Relaxed crystal structures

LiReO4 (R3m), relaxed in PBE:
{"group": "R3m", "cell": {"a": 16.386, "c": 5.67}, "sites": [["Re", "9b", 0.8732, 0.1268, 0], ["Li", "9b", 0.1243, 0.8757, 1.1312], ["O", "9b", 0.8449, 0.1551, 0.2699], ["O", "9b", 0.8317, 0.1683, 0.7731], ["O", "18c", 0.183, 0.1784, 0.9886]]}

LiReO4 (Cm), relaxed in PBE:
{"group": "Cm", "cell": {"a": 11.691, "b": 16.637, "c": 5.98, "beta": 121.06}, "sites": [["Re", "2a", 0.3213, 0, 0.4175], ["Re", "4b", 0.8151, 0.1995, 0.7868], ["Li", "2a", 0.6731, 0, 0.6535], ["Li", "4b", 0.1838, 0.1958, 0.1543], ["O", "2a", 0.3152, 0, 0.6987], ["O", "2a", 0.489, 0, 0.5029], ["O", "4b", 0.2412, 0.0859, 0.2368], ["O", "4b", 0.9883, 0.2042, 0.9613], ["O", "4b", 0.7645, 0.0991, 0.7401], ["O", "4b", 0.2539, 0.2545, 0.4857], ["O", "4b", 0.2535, 0.2515, 0.9593]]}

LiReO4 (P1), relaxed in PBE:
{"group": "P1", "cell": {"a": 10.111, "b": 10.26, "c": 6.05, "alpha": 103.98, "beta": 77.77, "gamma": 70.04}, "sites": [["Re", "1a", 0.8359, 0.1636, 0.1517], ["Re", "1a", 0.0652, 0.7182, 0.3858], ["Re", "1a", 0.3539, 0.0483, 0.7238], ["Li", "1a", 0.1883, 0.8221, 0.8839], ["Li", "1a", 0.7132, 0.0621, 0.6545], ["Li", "1a", 0.0467, 0.3682, 0.1641], ["O", "1a", 0.9973, 0.0022, 0.0252], ["O", "1a", 0.8961, 0.8718, 0.5098], ["O", "1a", 0.7333, 0.1659, 0.4232], ["O", "1a", 0.733, 0.17, 0.9551], ["O", "1a", 0.1716, 0.7297, 0.1312], ["O", "1a", 0.1591, 0.7122, 0.5951], ["O", "1a", 0.8826, 0.3147, 0.2016], ["O", "1a", 0.3322, 0.8994, 0.7915], ["O", "1a", 0.2234, 0.2144, 0.9471], ["O", "1a", 0.5337, 0.0334, 0.7008], ["O", "1a", 0.3238, 0.0467, 0.454], ["O", "1a", 0.0342, 0.5585, 0.3072]]}

LiTaWO6 (Ima2), relaxed in PBE:
{"group": "Ima2", "cell": {"a": 7.352, "b": 10.5, "c": 7.43}, "sites": [["W", "4a", 0, 0, 0], ["Ta", "4b", 0.25, 0.7596, 0.2572], ["Li", "4a", 0, 0, 0.3974], ["O", "4b", 0.25, 0.0541, 0.0152], ["O", "4b", 0.25, 0.6838, 0.0218], ["O", "8c", 0.0597, 0.8829, 0.2103], ["O", "8c", 0.0634, 0.8748, 0.8407]]}

LiOsO4 (I-4), relaxed in PBE:
{"group": "I-4", "cell": {"a": 5.985, "c": 8.559}, "sites": [["Os", "2a", 0, 0, 0], ["Li", "2c", 0, 0.5, 0.25], ["O", "8g", 0.0261, 0.2361, 0.1193]]}
